Relaxed structures: I-43m Ca4Al6O13(100) on Amm2 BaTiO3(100)

1 cell of Ca4Al6O13(100) on 5 of BaTiO3(100), with [001] along [031]; the film is strained by +2.3% and +2.0% in the plane and −2.7% along its normal. The learned potential PET-MAD placed the film on the substrate, for up to three pairs of terminations. DFT then relaxed up to 6 Å on each side of the interface, with the rest of the substrate held and the rest of the film rigid, and the same atoms of each slab alone.

The interface (30 Al, 25 Ba, 20 Ca, 140 O and 25 Ti atoms), relaxed in r2SCAN+rVV10:
240
Lattice="-8.0162 4.0134 0 -4.0345 -8.0268 0 0 0 56" pbc="T T F"
O -5.98 -5.962 7.544
O -9.983 -1.949 7.544
O -5.97 -1.949 7.544
O -1.956 -1.949 7.544
O -5.959 2.065 7.544
Ba -8.033 -4.016 7.591
Ba -4.02 -4.016 7.591
Ba -8.022 -0.002 7.591
Ba -4.009 -0.002 7.591
Ba -8.012 4.011 7.591
Ti -6.064 -6.054 9.436
O -7.977 -5.98 9.45
O -3.964 -5.98 9.45
O -10.003 -3.945 9.45
O -5.99 -3.945 9.45
Ti -10.067 -2.04 9.436
O -7.966 -1.967 9.45
Ti -6.053 -2.04 9.436
O -3.953 -1.967 9.45
Ti -2.04 -2.04 9.436
O -9.992 0.068 9.45
O -5.979 0.068 9.45
O -1.966 0.068 9.45
O -7.956 2.046 9.45
Ti -6.043 1.973 9.436
O -5.981 -5.965 11.478
Ba -12.045 -4.01 11.487
Ba -8.031 -4.01 11.487
Ba -4.018 -4.01 11.487
O -9.984 -1.951 11.478
O -5.971 -1.951 11.478
O -1.958 -1.951 11.478
Ba -8.021 0.003 11.487
Ba -4.007 0.003 11.487
O -5.96 2.062 11.478
Ti -6.077 -6.061 13.448
O -7.961 -5.971 13.448
O -3.948 -5.971 13.448
O -9.995 -3.932 13.448
O -5.982 -3.932 13.448
Ti -10.08 -2.048 13.448
O -7.951 -1.958 13.448
Ti -6.067 -2.048 13.448
O -3.937 -1.958 13.448
Ti -2.054 -2.048 13.448
O -9.985 0.081 13.448
O -5.971 0.081 13.448
O -1.958 0.081 13.448
Ti -6.056 1.965 13.448
O -7.94 2.055 13.448
O -5.981 -5.965 15.434
Ba -12.045 -4.008 15.434
Ba -8.032 -4.008 15.434
Ba -4.019 -4.008 15.434
O -9.984 -1.952 15.434
O -5.97 -1.952 15.434
O -1.957 -1.952 15.434
Ba -8.022 0.005 15.434
Ba -4.008 0.005 15.434
O -5.96 2.062 15.434
Ti -6.077 -6.061 17.42
O -7.961 -5.971 17.42
O -3.948 -5.971 17.42
O -9.995 -3.932 17.42
O -5.982 -3.932 17.42
Ti -10.08 -2.048 17.42
O -7.951 -1.958 17.42
Ti -6.067 -2.048 17.42
O -3.937 -1.958 17.42
Ti -2.054 -2.048 17.42
O -9.985 0.081 17.42
O -5.971 0.081 17.42
O -1.958 0.081 17.42
Ti -6.056 1.965 17.42
O -7.94 2.055 17.42
O -5.981 -5.965 19.406
Ba -12.045 -4.008 19.406
Ba -8.032 -4.008 19.406
Ba -4.019 -4.008 19.406
O -9.984 -1.952 19.406
O -5.97 -1.952 19.406
O -1.957 -1.952 19.406
Ba -8.022 0.005 19.406
Ba -4.008 0.005 19.406
O -5.96 2.062 19.406
Ti -6.08 -6.075 21.335
Ti -6.049 -2.053 21.331
O -7.939 -5.959 21.379
O -3.975 -5.966 21.402
O -10.002 -3.936 21.384
O -5.958 -3.918 21.403
Ti -10.119 -2.057 21.44
O -7.91 -1.95 21.402
O -3.944 -1.944 21.388
O -9.987 0.089 21.387
O -5.951 0.087 21.41
O -1.949 0.104 21.395
Ti -6.057 1.965 21.383
O -7.916 2.053 21.411
Ti -2.064 -2.053 21.453
O -10.022 -1.949 23.34
O -6.039 -6.02 23.413
Ba -3.942 -3.984 23.404
Ba -8.057 -3.937 23.369
O -5.911 -1.965 23.401
O -1.982 -1.951 23.366
Ba -8.053 0.011 23.368
O -5.906 2.077 23.382
Ba -3.971 0.001 23.451
Ba -8.011 3.983 23.457
Ti -6.121 -5.92 25.225
Ti -5.96 -2.121 25.215
O -4.089 -6.019 25.339
O -5.938 -3.992 25.287
O -9.741 -3.899 25.294
Ti -5.988 1.975 25.295
O -7.915 -5.946 25.431
O -9.933 -0.033 25.43
O -5.914 0.137 25.361
O -7.84 2.021 25.353
O -3.937 -1.968 25.502
Ti -10.311 -1.876 25.51
O -7.73 -1.863 25.456
O -1.886 0.008 25.584
Ti -2.119 -1.905 25.669
Ca -7.839 0.028 26.687
Al -9.196 -3.843 27.026
O -10.328 -2.454 27.249
O -1.59 -2.151 27.433
O -6.113 2.729 27.397
Ca -0.294 0.075 27.506
O -7.812 -3.427 27.928
O -5.883 0.178 28.249
O -8.717 -0.649 28.585
Al -6.196 1.787 28.883
Al -9.272 0.957 28.964
O -4.994 -6.714 29.145
Al -8.178 -2.228 29.136
Al -5.434 -0.959 29.402
O -7.834 1.817 29.561
O -2.564 -3.347 30.048
O -6.663 -1.924 30.037
Ca -3.28 -5.619 30.059
O -5.061 2.233 30.123
O -9.405 -2.837 30.227
O -3.948 -0.859 30.2
Ca -2.883 1.252 30.189
Al -9.225 -4.327 31.113
Al -3.222 -2.176 31.144
Ca -7.829 1.664 31.91
O -7.725 -4.15 32.012
O -1.898 -1.481 32.044
O -10.639 -4.514 32.131
O -4.45 -2.98 32.09
Ca -6.567 -2.244 32.236
O -3.499 -5.728 32.474
O -2.826 1.224 32.471
Al -7.155 -5.246 33.228
Al -4.155 -4.286 33.235
Al -11.221 -3.273 33.23
O -7.171 -0.247 33.233
Al -2.169 -0.217 33.233
O -5.714 -4.583 33.988
O -0.611 0.078 33.99
O -2.977 -3.72 34.411
O -3.35 -0.788 34.405
O -8.377 -5.526 34.455
O -10 -2.995 34.458
Ca -9.052 -0.92 34.499
Ca -5.289 0.424 34.502
Al -9.187 -4.26 35.369
Al -3.162 -2.252 35.367
Ca -5.84 -4.384 36.234
Ca -0.48 -0.12 36.237
O -7.919 -3.446 36.276
O -4.63 -2.441 36.322
O -1.698 -2.059 36.327
O -6.419 2.956 36.28
O -8.851 -0.782 36.743
O -5.49 0.292 36.746
O -5.18 -6.267 37.506
Al -8.194 -2.224 37.505
Al -5.196 -1.266 37.502
Al -9.146 0.774 37.5
Al -6.146 1.734 37.508
O -6.637 -1.929 38.262
O -7.705 1.437 38.26
O -2.352 -3.519 38.727
O -9.375 -2.794 38.677
O -3.975 -0.988 38.73
O -4.967 2.3 38.684
Ca -3.298 -5.596 38.774
Ca -3.026 1.087 38.771
Al -9.187 -4.258 39.639
Al -3.162 -2.253 39.641
Ca -6.505 -2.127 40.509
O -1.894 -1.44 40.549
Ca -7.831 1.636 40.507
O -10.655 -4.447 40.594
O -7.723 -4.065 40.599
O -4.428 -3.064 40.552
O -3.499 -5.728 41.019
O -2.826 1.224 41.015
Al -7.155 -5.246 41.773
Al -4.155 -4.286 41.78
Al -11.221 -3.273 41.774
O -7.171 -0.247 41.778
Al -2.169 -0.217 41.777
O -5.714 -4.583 42.532
O -0.611 0.078 42.534
O -2.958 -3.707 42.92
O -3.381 -0.782 42.919
O -8.378 -5.509 43.007
O -9.982 -3.026 42.995
Ca -5.264 0.465 43.012
Ca -9.09 -0.94 43.081
Al -3.135 -2.242 43.868
Al -9.163 -4.249 43.956
Ca -5.819 -4.439 44.776
O -1.693 -2.082 44.835
Ca -0.412 -0.069 44.809
O -7.928 -3.447 44.901
O -4.577 -2.446 44.872
O -6.333 2.977 44.948
O -8.957 -0.866 45.342
O -5.41 0.284 45.327
O -4.651 -6.045 45.679
Al -5.424 -1.341 45.844
Al -9.24 0.726 46.031
Al -6.12 1.687 46.134
Al -8.198 -2.253 46.163
O -7.74 1.359 46.675
O -6.609 -1.984 46.837
Ca -3.266 -5.45 47.221
O -9.372 -2.709 47.38
O -2.214 -3.343 47.483
O -5.317 2.327 47.544
Al -10.053 -4.193 47.869
O -11.668 -3.994 48.367
Ca -8.666 2.06 48.47

The strained slab of I-43m Ca4Al6O13(100) alone (30 Al, 20 Ca and 65 O atoms), relaxed in r2SCAN+rVV10:
115
Lattice="-8.0162 4.0134 0 -4.0345 -8.0268 0 0 0 35.84" pbc="T T F"
O -10.81 -2.42 6.995
Ca -9.987 -0.372 6.972
Al -9.726 -3.591 7.576
O -8.099 -3.293 7.922
O -1.666 -2.329 7.949
O -6.489 3.006 8.042
Ca -0.629 -0.25 8.181
O -5.441 0.351 8.577
O -8.788 -0.748 8.717
Al -8.093 -2.234 9.307
Al -6.13 1.8 9.262
Al -9.129 0.839 9.384
Al -5.267 -0.96 9.599
O -4.994 -6.824 9.732
O -6.547 -1.957 10.117
O -7.685 1.545 10.091
O -9.272 -2.831 10.481
O -4.987 2.301 10.504
Ca -3.271 -5.727 10.624
O -2.361 -3.511 10.578
O -3.867 -0.999 10.555
Ca -2.945 1.169 10.639
Al -9.16 -4.276 11.478
Al -3.129 -2.273 11.539
O -7.693 -4.098 12.443
Ca -6.524 -2.178 12.435
Ca -7.791 1.685 12.355
O -10.616 -4.42 12.458
O -4.424 -3.018 12.458
O -1.874 -1.482 12.466
O -3.477 -5.725 12.891
O -2.804 1.228 12.888
Al -7.133 -5.242 13.646
Al -11.2 -3.269 13.647
Al -4.133 -4.282 13.653
O -7.149 -0.243 13.651
Al -2.147 -0.214 13.65
O -5.692 -4.579 14.405
O -0.59 0.082 14.407
O -2.955 -3.716 14.829
O -3.328 -0.784 14.822
O -8.356 -5.522 14.873
O -9.978 -2.991 14.875
Ca -9.03 -0.917 14.916
Ca -5.268 0.428 14.919
Al -9.165 -4.256 15.786
Al -3.14 -2.248 15.784
Ca -5.819 -4.381 16.652
O -7.897 -3.442 16.694
O -4.608 -2.437 16.739
O -1.676 -2.055 16.744
Ca -0.458 -0.116 16.654
O -6.397 2.96 16.697
O -8.829 -0.779 17.16
O -5.468 0.295 17.164
O -5.158 -6.263 17.923
Al -8.173 -2.22 17.923
Al -5.174 -1.262 17.919
Al -9.124 0.777 17.918
Al -6.124 1.738 17.925
O -6.615 -1.925 18.68
O -7.683 1.441 18.678
O -2.33 -3.515 19.145
O -9.353 -2.791 19.095
O -3.953 -0.984 19.148
O -4.946 2.304 19.101
Ca -3.277 -5.592 19.191
Ca -3.005 1.09 19.189
Al -9.165 -4.255 20.056
Al -3.14 -2.249 20.058
Ca -6.484 -2.123 20.927
Ca -7.81 1.639 20.924
O -10.634 -4.444 21.011
O -7.702 -4.062 21.017
O -4.406 -3.06 20.969
O -1.872 -1.436 20.966
O -3.477 -5.725 21.436
O -2.804 1.228 21.432
Al -7.133 -5.242 22.19
Al -4.133 -4.282 22.197
Al -11.2 -3.269 22.192
O -7.149 -0.243 22.195
Al -2.147 -0.214 22.195
O -5.692 -4.579 22.95
O -0.59 0.082 22.952
O -2.936 -3.703 23.337
O -3.359 -0.778 23.337
O -8.356 -5.505 23.424
O -9.96 -3.023 23.412
Ca -5.242 0.468 23.429
Ca -9.068 -0.936 23.498
Al -3.113 -2.238 24.285
Al -9.141 -4.245 24.373
Ca -5.797 -4.435 25.194
Ca -0.391 -0.065 25.226
O -7.906 -3.444 25.318
O -4.556 -2.442 25.289
O -1.671 -2.078 25.253
O -6.312 2.981 25.366
O -5.388 0.287 25.745
O -8.936 -0.862 25.76
O -4.63 -6.042 26.097
Al -5.402 -1.337 26.262
Al -9.218 0.73 26.449
Al -8.176 -2.249 26.581
Al -6.098 1.69 26.551
O -7.718 1.363 27.092
O -6.587 -1.98 27.255
Ca -3.245 -5.446 27.638
O -9.35 -2.705 27.798
O -2.192 -3.339 27.901
O -5.295 2.33 27.961
Al -10.031 -4.189 28.287
O -11.647 -3.99 28.784
Ca -8.644 2.064 28.887

The interface (30 Al, 25 Ba, 20 Ca, 140 O and 25 Ti atoms), relaxed in r2SCAN+rVV10:
240
Lattice="-8.0162 4.0134 0 -4.0345 -8.0268 0 0 0 56" pbc="T T F"
O -7.891 -5.929 7.409
O -3.878 -5.929 7.409
O -9.95 -3.867 7.41
O -5.936 -3.867 7.41
O -7.881 -1.916 7.409
O -3.867 -1.916 7.409
O -9.939 0.146 7.41
O -5.926 0.146 7.41
O -1.912 0.146 7.41
O -7.87 2.098 7.409
Ti -6.092 -6.077 7.53
Ti -10.095 -2.063 7.53
Ti -6.081 -2.063 7.53
Ti -2.068 -2.063 7.53
Ti -6.071 1.95 7.53
Ba -12.043 -4.007 9.327
Ba -8.029 -4.007 9.327
Ba -4.016 -4.007 9.327
Ba -8.018 0.006 9.327
Ba -4.005 0.006 9.327
O -5.973 -5.959 9.409
O -9.976 -1.945 9.409
O -5.963 -1.945 9.409
O -1.949 -1.945 9.409
O -5.952 2.068 9.409
Ti -6.096 -6.079 11.411
O -7.94 -5.962 11.395
O -3.927 -5.962 11.395
O -9.984 -3.913 11.396
O -5.971 -3.913 11.396
Ti -10.099 -2.066 11.411
Ti -6.086 -2.066 11.411
Ti -2.073 -2.066 11.411
O -7.93 -1.949 11.395
O -3.916 -1.949 11.395
O -9.974 0.1 11.396
O -5.96 0.1 11.396
O -1.947 0.1 11.396
Ti -6.075 1.947 11.411
O -7.919 2.064 11.395
O -5.981 -5.965 13.376
Ba -12.045 -4.008 13.376
Ba -8.032 -4.008 13.376
Ba -4.019 -4.008 13.376
O -9.984 -1.952 13.376
O -5.97 -1.952 13.376
O -1.957 -1.952 13.376
Ba -8.022 0.005 13.376
Ba -4.008 0.005 13.376
O -5.96 2.062 13.376
Ti -6.077 -6.061 15.362
O -7.961 -5.971 15.362
O -3.948 -5.971 15.362
O -9.995 -3.932 15.362
O -5.982 -3.932 15.362
Ti -10.08 -2.048 15.362
O -7.951 -1.958 15.362
Ti -6.067 -2.048 15.362
O -3.937 -1.958 15.362
Ti -2.054 -2.048 15.362
O -9.985 0.081 15.362
O -5.971 0.081 15.362
O -1.958 0.081 15.362
Ti -6.056 1.965 15.362
O -7.94 2.055 15.362
O -5.981 -5.965 17.348
Ba -12.045 -4.008 17.348
Ba -8.032 -4.008 17.348
Ba -4.019 -4.008 17.348
O -9.984 -1.952 17.348
O -5.97 -1.952 17.348
O -1.957 -1.952 17.348
Ba -8.022 0.005 17.348
Ba -4.008 0.005 17.348
O -5.96 2.062 17.348
Ti -6.077 -6.061 19.334
O -7.961 -5.971 19.334
O -3.948 -5.971 19.334
O -9.995 -3.932 19.334
O -5.982 -3.932 19.334
Ti -10.08 -2.048 19.334
O -7.951 -1.958 19.334
Ti -6.067 -2.048 19.334
O -3.937 -1.958 19.334
Ti -2.054 -2.048 19.334
O -9.985 0.081 19.334
O -5.971 0.081 19.334
O -1.958 0.081 19.334
Ti -6.056 1.965 19.334
O -7.94 2.055 19.334
O -5.994 -5.963 21.348
Ba -12.022 -4.012 21.286
Ba -8.045 -3.995 21.314
Ba -4.013 -3.999 21.317
O -5.973 -1.968 21.295
O -1.965 -1.955 21.314
O -9.992 -1.939 21.321
Ba -8.01 0 21.298
Ba -4.024 -0.004 21.31
O -5.937 2.067 21.282
O -7.95 2.035 23.243
Ti -6.081 -6.038 23.281
O -3.95 -5.943 23.328
O -9.957 -3.912 23.307
Ti -10.057 -2.02 23.349
O -3.922 -1.977 23.332
Ti -2.027 -2.033 23.309
O -5.976 0.059 23.292
O -1.966 0.097 23.305
O -7.958 -5.973 23.377
O -6.009 -3.966 23.356
Ti -6.063 -2.062 23.357
O -7.987 -1.949 23.351
O -9.96 0.076 23.368
Ti -6.056 1.932 23.35
Ba -11.958 -3.963 25.025
O -5.981 -1.923 25.182
O -1.863 -1.898 25.239
O -6.045 2.041 25.206
O -5.958 -5.987 25.345
Ba -3.993 -3.861 25.337
O -10.034 -1.997 25.349
Ba -8.036 -0.121 25.252
Ba -4.079 -0.001 25.327
Ba -8.053 -4.056 25.353
Al -5.922 -6.222 27.104
Ca -1.259 -1.664 27.332
O -4.784 -7.504 27.505
O -3.527 1.493 27.606
O -5.168 -4.763 27.733
O -2.231 -3.714 27.828
Ca -2.98 -5.881 27.853
O -6.549 -2.248 28.318
O -3.194 -1.173 28.3
Al -5.725 -3.674 28.978
Al -3.639 0.395 28.968
Al -2.871 -2.712 29.129
Al -6.496 -0.906 29.333
O -10.66 -3.121 29.531
O -5.262 0.2 29.679
O -4.325 -3.179 29.958
O -6.898 -4.288 30.104
O -1.415 -2.298 30.089
Ca -0.457 -0.02 30.297
O -2.61 0.87 30.318
Ca -8.731 -2.969 30.386
O -7.838 -0.778 30.363
Al -6.734 -5.633 31.191
Al -8.689 0.543 31.191
Ca -5.325 0.434 32.04
O -5.276 -5.357 32.143
O -7.426 1.344 32.111
O -8.197 -5.683 32.17
Ca -4.069 -3.436 32.174
O -9.953 -0.216 32.153
O -9.039 -2.946 32.586
O -0.35 -0.006 32.59
Al -4.678 -6.476 33.345
Al -8.745 -4.502 33.344
Al -9.696 -1.504 33.349
O -4.694 -1.475 33.349
Al -7.71 2.565 33.351
O -3.237 -5.813 34.106
O -6.151 2.861 34.104
O -8.516 -0.934 34.521
O -8.889 1.998 34.527
O -5.9 -6.753 34.574
O -7.522 -4.222 34.571
Ca -6.576 -2.145 34.618
Ca -2.813 -0.801 34.615
Al -6.713 -5.489 35.485
Al -8.703 0.53 35.483
Ca -3.369 -5.615 36.353
O -5.446 -4.678 36.395
O -2.151 -3.676 36.443
O -7.235 0.719 36.438
O -3.946 1.725 36.392
Ca -6.025 2.663 36.35
O -6.375 -2.013 36.862
O -3.014 -0.939 36.859
O -10.72 -3.481 37.621
Al -5.72 -3.455 37.623
Al -2.72 -2.495 37.616
Al -6.669 -0.456 37.618
Al -3.671 0.503 37.621
O -4.16 -3.159 38.376
O -5.228 0.207 38.378
O -6.898 -4.022 38.799
O -1.497 -2.216 38.843
O -7.891 -0.733 38.846
O -2.49 1.073 38.793
Ca -8.839 -2.808 38.887
Ca -0.55 -0.139 38.89
Al -6.713 -5.49 39.755
Al -8.704 0.532 39.757
Ca -4.034 -3.357 40.622
Ca -5.359 0.405 40.625
O -8.176 -5.683 40.715
O -5.244 -5.301 40.71
O -9.971 -0.282 40.664
O -7.437 1.342 40.668
O -9.039 -2.946 41.131
O -0.35 -0.006 41.134
Al -4.678 -6.476 41.89
Al -8.745 -4.502 41.888
Al -9.696 -1.504 41.893
O -4.694 -1.475 41.894
Al -7.71 2.565 41.895
O -6.151 2.861 42.648
O -3.237 -5.813 42.65
O -8.484 -0.94 43.035
O -8.907 1.985 43.035
O -5.918 -6.722 43.111
O -7.521 -4.239 43.123
Ca -6.601 -2.186 43.127
Ca -2.775 -0.782 43.196
Al -8.73 0.52 43.984
Al -6.737 -5.5 44.072
Ca -3.437 -5.666 44.925
Ca -6.046 2.718 44.892
O -2.156 -3.653 44.951
O -7.288 0.725 44.987
O -3.937 1.726 45.016
O -5.532 -4.698 45.064
O -6.455 -2.005 45.443
O -2.908 -0.856 45.458
O -11.248 -3.703 45.795
Al -6.441 -0.381 45.96
Al -2.626 -2.448 46.147
Al -5.745 -3.408 46.249
Al -3.667 0.531 46.279
O -4.126 -3.08 46.791
O -5.257 0.262 46.953
Ca -0.583 -0.285 47.337
O -2.493 0.988 47.496
O -1.635 -2.392 47.599
O -6.549 -4.048 47.659
Al -5.847 -5.556 47.985
O -4.231 -5.754 48.483
Ca -3.199 -3.782 48.586
